Relaxed structures: P4/mbm Mo3B2(201) on Fm-3m NiO(100)

1 cell of Mo3B2(201) on 3 of NiO(100), with [010] along [01-1]; the film is strained by +1.3% and −2.5% in the plane and +0.5% along its normal. The learned potential PET-MAD placed the film on the substrate, for up to three pairs of terminations. DFT then relaxed up to 6 Å on each side of the interface, with the rest of the substrate held and the rest of the film rigid, and the same atoms of each slab alone.

The interface (24 B, 36 Mo, 54 Ni and 54 O atoms), relaxed in r2SCAN+rVV10:
168
Lattice="0 5.8625 0 -8.8091 0 0 0 0 44.8" pbc="T T F"
O -7.343 1.442 6.953
O -4.407 1.442 6.953
O -1.47 1.442 6.953
Ni -5.875 2.907 6.967
Ni -2.939 2.907 6.967
Ni -0.003 2.907 6.967
O -7.344 4.373 6.953
O -4.407 4.373 6.953
O -1.471 4.373 6.953
Ni -5.875 5.839 6.965
Ni -2.939 5.839 6.965
Ni -0.003 5.839 6.965
Ni -7.344 1.441 9.063
Ni -4.407 1.441 9.063
Ni -1.471 1.441 9.063
O -5.876 2.906 9.085
O -2.939 2.906 9.085
O -0.003 2.906 9.085
Ni -7.343 4.372 9.063
Ni -4.407 4.372 9.063
Ni -1.471 4.372 9.063
O -5.875 5.838 9.082
O -2.938 5.838 9.082
O -0.002 5.838 9.082
O -7.342 1.441 11.185
O -4.405 1.441 11.185
O -1.469 1.441 11.185
Ni -5.874 2.906 11.167
Ni -2.937 2.906 11.167
Ni -0.001 2.906 11.167
O -7.342 4.372 11.185
O -4.406 4.372 11.185
O -1.469 4.372 11.185
Ni -5.874 5.838 11.166
Ni -2.938 5.838 11.166
Ni -0.001 5.838 11.166
Ni -7.341 1.44 13.276
Ni -4.404 1.44 13.276
Ni -1.468 1.44 13.276
O -5.873 2.906 13.276
O -2.936 2.906 13.276
O 0 2.906 13.276
Ni -7.341 4.371 13.276
Ni -4.404 4.371 13.276
Ni -1.468 4.371 13.276
O -5.873 5.837 13.276
O -2.936 5.837 13.276
O 0 5.837 13.276
O -7.341 1.445 15.351
O -4.404 1.445 15.351
O -1.468 1.445 15.351
Ni -5.873 2.911 15.351
Ni -2.936 2.911 15.351
Ni 0 2.911 15.351
O -7.341 4.376 15.351
O -4.404 4.376 15.351
O -1.468 4.376 15.351
Ni -5.873 5.842 15.351
Ni -2.936 5.842 15.351
Ni 0 5.842 15.351
Ni -7.341 1.45 17.425
Ni -4.404 1.45 17.425
Ni -1.468 1.45 17.425
O -5.873 2.916 17.425
O -2.936 2.916 17.425
O 0 2.916 17.425
Ni -7.341 4.382 17.425
Ni -4.404 4.382 17.425
Ni -1.468 4.382 17.425
O -5.873 5.847 17.425
O -2.936 5.847 17.425
O 0 5.847 17.425
O -7.33 1.464 19.497
O -4.388 1.458 19.522
O -1.45 1.458 19.524
Ni -8.795 2.922 19.518
Ni -5.853 2.925 19.515
Ni -2.92 2.923 19.513
O -7.328 4.384 19.517
O -4.383 4.393 19.502
O -1.452 4.392 19.505
Ni -8.791 5.858 19.508
Ni -5.856 5.859 19.505
Ni -2.921 5.859 19.524
O -5.844 0.014 21.557
O -2.905 0.038 21.635
Ni -7.296 1.486 21.58
Ni -4.367 1.486 21.612
Ni -1.431 1.462 21.618
O -8.772 2.926 21.631
O -5.837 2.946 21.596
O -2.9 2.914 21.583
Ni -7.306 4.39 21.589
Ni -4.373 4.405 21.589
Ni -1.441 4.393 21.575
O -8.761 5.857 21.581
O -7.239 1.486 23.595
O -1.405 4.373 23.562
O -4.434 4.459 23.57
Ni -2.827 3.018 23.745
Ni -8.756 5.837 23.663
Ni -5.866 5.852 23.671
O -1.361 1.41 23.802
Ni -8.775 2.908 23.788
Ni -5.793 2.943 23.836
O -7.362 4.369 23.837
Ni -2.892 5.806 23.801
O -4.21 1.613 23.852
B -7.478 1.109 25.787
Mo -1.013 0.71 25.93
Mo -3.605 1.834 25.872
Mo -7.879 4.717 25.876
B -3.143 5.417 25.885
Mo -5.439 5.799 26.147
B -8.384 2.455 26.473
Mo -6.021 2.715 26.65
Mo -1.649 3.777 26.561
B -3.993 4.07 26.632
B -0.703 5.363 27.876
B -5.115 1.156 27.964
Mo -7.541 0.735 28.106
Mo -3.078 5.812 28.096
Mo -1.193 1.813 28.3
Mo -5.593 4.711 28.383
Mo -8.114 3.711 28.64
Mo -3.697 2.824 28.674
B -1.655 4.088 28.83
B -6.075 2.433 28.885
B -2.801 1.157 30.062
B -7.23 5.37 30.061
Mo -5.169 0.775 30.232
Mo -0.772 5.745 30.207
Mo -3.28 4.728 30.548
Mo -7.694 1.793 30.55
Mo -1.395 2.806 30.875
Mo -5.803 3.718 30.875
B -3.742 2.458 31.028
B -8.146 4.062 31.029
B -0.501 1.132 32.235
B -4.903 5.39 32.233
Mo -2.849 0.784 32.387
Mo -7.246 5.734 32.387
Mo -5.365 1.796 32.708
Mo -0.959 4.724 32.707
Mo -7.883 2.799 33.041
Mo -3.478 3.723 33.043
B -1.43 2.443 33.208
B -5.832 4.075 33.209
B -6.978 1.126 34.418
B -2.571 5.394 34.418
Mo -0.519 0.775 34.578
Mo -4.924 5.745 34.583
Mo -3.049 1.802 34.936
Mo -7.452 4.716 34.936
Mo -5.531 2.825 35.181
Mo -1.128 3.694 35.181
B -7.917 2.429 35.347
B -3.511 4.09 35.349
Mo -6.998 0.84 36.673
Mo -2.591 5.682 36.674
B -4.652 1.128 36.811
B -0.247 5.395 36.813
Mo -0.752 1.82 37.053
Mo -5.154 4.702 37.053
Mo -3.216 2.917 37.225
Mo -7.62 3.604 37.224
B -5.557 2.494 37.474
B -1.15 4.024 37.474

The strained slab of P4/mbm Mo3B2(201) alone (24 B and 36 Mo atoms), relaxed in r2SCAN+rVV10:
60
Lattice="0 5.8625 0 -8.8091 0 0 0 0 25.6" pbc="T T F"
B -7.421 1.12 6.972
B -3.016 5.43 6.972
Mo -5.344 0.013 7.223
Mo -0.94 0.674 7.222
Mo -3.388 1.809 7.355
Mo -7.792 4.741 7.356
B -8.332 2.471 7.596
B -3.928 4.079 7.597
Mo -5.969 2.772 7.755
Mo -1.565 3.778 7.755
B -5.059 1.174 9.092
B -0.655 5.376 9.092
Mo -7.44 0.757 9.28
Mo -3.035 5.792 9.279
Mo -1.105 1.808 9.498
Mo -5.51 4.742 9.498
Mo -3.648 2.818 9.848
Mo -8.053 3.732 9.848
B -6.005 2.467 10.019
B -1.6 4.083 10.019
B -2.738 1.16 11.222
B -7.143 5.39 11.222
Mo -5.102 0.797 11.397
Mo -0.697 5.753 11.399
Mo -7.612 1.81 11.726
Mo -3.208 4.739 11.726
Mo -1.314 2.82 12.046
Mo -5.722 3.732 12.046
B -3.661 2.472 12.199
B -8.066 4.076 12.2
B -0.42 1.146 13.406
B -4.822 5.405 13.404
Mo -2.768 0.798 13.558
Mo -7.165 5.748 13.558
Mo -5.285 1.81 13.879
Mo -0.878 4.738 13.878
Mo -7.802 2.813 14.213
Mo -3.397 3.737 14.214
B -1.349 2.457 14.379
B -5.751 4.09 14.38
B -6.897 1.14 15.589
B -2.49 5.408 15.589
Mo -0.438 0.79 15.75
Mo -4.843 5.76 15.754
Mo -2.968 1.817 16.108
Mo -7.371 4.731 16.107
Mo -5.45 2.839 16.352
Mo -1.047 3.708 16.352
B -7.836 2.443 16.518
B -3.431 4.104 16.52
Mo -6.917 0.854 17.845
Mo -2.51 5.696 17.845
B -4.571 1.142 17.982
B -0.166 5.41 17.984
Mo -0.672 1.834 18.224
Mo -5.074 4.716 18.224
Mo -3.135 2.931 18.396
Mo -7.539 3.619 18.395
B -5.476 2.508 18.645
B -1.069 4.038 18.645
